Relaxed surfaces of VCo2B4 (Immm)

Miller indices refer to the conventional cell with roughly a = 3.0 Å, b = 12.4 Å, c = 3.0 Å. A slab's termination, or an adsorbate's site, needn't be the most stable one. Unless it was free, the lattice is the bulk crystal's, which may come from another functional.

A (010) slab (8 B, 4 Co and 2 V atoms), relaxed in RPBE:
14
Lattice="2.9862 0 0 0 3.0144 0 0 0 25.3235" pbc="T T F"
Co 0 0 7.339
B 1.493 1.507 7.702
B 0 1.507 8.68
V 1.493 0 9.571
B 0 1.507 10.444
B 1.493 1.507 11.402
Co 0 0 11.855
Co 1.493 1.507 13.468
B 0 0 13.922
B 1.493 0 14.88
V 0 1.507 15.753
B 1.493 0 16.643
B 0 0 17.621
Co 1.493 1.507 17.985

A (010) slab with O added as an adsorbate (32 B, 16 Co, 1 O and 8 V atoms), relaxed in RPBE with the first 36 atoms held:
57
Lattice="0 6.0288 0 -5.9724 -3.0144 0 0 0 25.3235" pbc="T T F"
Co -2.986 0 6.089
Co 0 0 6.089
Co -2.986 3.014 6.089
Co 0 3.014 6.089
B -4.479 -1.507 6.452
B -4.479 1.507 6.452
B -1.493 1.507 6.452
B -1.493 4.522 6.452
B -2.986 -1.507 7.43
B -2.986 1.507 7.43
B 0 1.507 7.43
B 0 4.522 7.43
V -4.479 0 8.321
V -1.493 0 8.321
V -4.479 3.014 8.321
V -1.493 3.014 8.321
B -2.986 -1.507 9.194
B -2.986 1.507 9.194
B 0 1.507 9.194
B 0 4.522 9.194
B -4.479 -1.507 10.152
B -4.479 1.507 10.152
B -1.493 1.507 10.152
B -1.493 4.522 10.152
Co -2.986 0 10.605
Co 0 0 10.605
Co -2.986 3.014 10.605
Co 0 3.014 10.605
Co -4.479 -1.507 12.218
Co -4.479 1.507 12.218
Co -1.493 1.507 12.218
Co -1.493 4.522 12.218
B -2.986 0 12.672
B 0 0 12.672
B -2.986 3.014 12.672
B 0 3.014 12.672
B -4.479 0 13.617
B -1.488 0 13.649
B -4.485 3.014 13.649
B -1.494 3.014 13.617
V -2.982 -1.5 14.493
V -2.99 1.514 14.493
V 0 1.497 14.518
V 0 4.507 14.49
B -4.479 0.006 15.357
B -1.493 0.001 15.427
B -4.48 3.015 15.427
B -1.493 3.02 15.357
B 0 2.991 16.335
B -2.975 0.026 16.372
B -2.997 3.041 16.372
B 0 0.006 16.495
Co -4.405 -1.408 16.729
Co -4.419 1.413 16.743
Co -1.568 1.606 16.729
Co -1.553 4.427 16.743
O 0 5.532 17.778

A (010) slab with O added as an adsorbate (32 B, 16 Co, 1 O and 8 V atoms), relaxed in RPBE with the first 36 atoms held:
57
Lattice="0 6.0288 0 -5.9724 -3.0144 0 0 0 25.3235" pbc="T T F"
Co -2.986 0 6.089
Co 0 0 6.089
Co -2.986 3.014 6.089
Co 0 3.014 6.089
B -4.479 -1.507 6.452
B -4.479 1.507 6.452
B -1.493 1.507 6.452
B -1.493 4.522 6.452
B -2.986 -1.507 7.43
B -2.986 1.507 7.43
B 0 1.507 7.43
B 0 4.522 7.43
V -4.479 0 8.321
V -1.493 0 8.321
V -4.479 3.014 8.321
V -1.493 3.014 8.321
B -2.986 -1.507 9.194
B -2.986 1.507 9.194
B 0 1.507 9.194
B 0 4.522 9.194
B -4.479 -1.507 10.152
B -4.479 1.507 10.152
B -1.493 1.507 10.152
B -1.493 4.522 10.152
Co -2.986 0 10.605
Co 0 0 10.605
Co -2.986 3.014 10.605
Co 0 3.014 10.605
Co -4.479 -1.507 12.218
Co -4.479 1.507 12.218
Co -1.493 1.507 12.218
Co -1.493 4.522 12.218
B -2.986 0 12.672
B 0 0 12.672
B -2.986 3.014 12.672
B 0 3.014 12.672
B -4.48 0 13.62
B -1.488 0 13.644
B -4.484 3.014 13.644
B -1.493 3.014 13.62
V -2.986 -1.507 14.489
V -2.986 1.507 14.489
V 0 1.51 14.511
V 0 4.519 14.511
B -4.483 0 15.364
B -1.5 0 15.413
B -4.472 3.014 15.413
B -1.489 3.014 15.364
B 0 3.014 16.345
B -2.976 0 16.375
B 0 0 16.444
B -2.997 3.014 16.375
Co -4.39 -1.418 16.74
Co -4.39 1.418 16.74
Co -1.583 1.597 16.74
Co -1.583 4.432 16.74
O 0 0 17.805

A (010) slab with CO added as an adsorbate (32 B, 1 C, 16 Co, 1 O and 8 V atoms), relaxed in RPBE with the first 36 atoms held:
58
Lattice="0 6.0288 0 -5.9724 -3.0144 0 0 0 25.3235" pbc="T T F"
Co -2.986 0 6.089
Co 0 0 6.089
Co -2.986 3.014 6.089
Co 0 3.014 6.089
B -4.479 -1.507 6.452
B -4.479 1.507 6.452
B -1.493 1.507 6.452
B -1.493 4.522 6.452
B -2.986 -1.507 7.43
B -2.986 1.507 7.43
B 0 1.507 7.43
B 0 4.522 7.43
V -4.479 0 8.321
V -1.493 0 8.321
V -4.479 3.014 8.321
V -1.493 3.014 8.321
B -2.986 -1.507 9.194
B -2.986 1.507 9.194
B 0 1.507 9.194
B 0 4.522 9.194
B -4.479 -1.507 10.152
B -4.479 1.507 10.152
B -1.493 1.507 10.152
B -1.493 4.522 10.152
Co -2.986 0 10.605
Co 0 0 10.605
Co -2.986 3.014 10.605
Co 0 3.014 10.605
Co -4.479 -1.507 12.218
Co -4.479 1.507 12.218
Co -1.493 1.507 12.218
Co -1.493 4.522 12.218
B -2.986 0 12.672
B 0 0 12.672
B -2.986 3.014 12.672
B 0 3.014 12.672
B -4.479 0 13.627
B -1.493 0.002 13.63
B -4.479 3.014 13.627
B -1.493 3.012 13.63
V -2.978 1.507 14.522
V -0.008 1.507 14.521
V -2.977 4.521 14.491
V -0.01 4.521 14.491
B -4.48 0 15.385
B -1.493 0.007 15.397
B -4.479 3.015 15.385
B -1.494 3.006 15.397
B -5.97 0.007 16.349
B -2.99 -0.008 16.348
B -5.97 3.007 16.348
B -2.99 3.022 16.349
Co -4.434 -1.507 16.725
Co -4.527 1.508 16.725
Co -1.493 4.521 16.735
Co -1.492 1.505 16.892
C -1.508 1.501 18.672
O -1.525 1.497 19.828
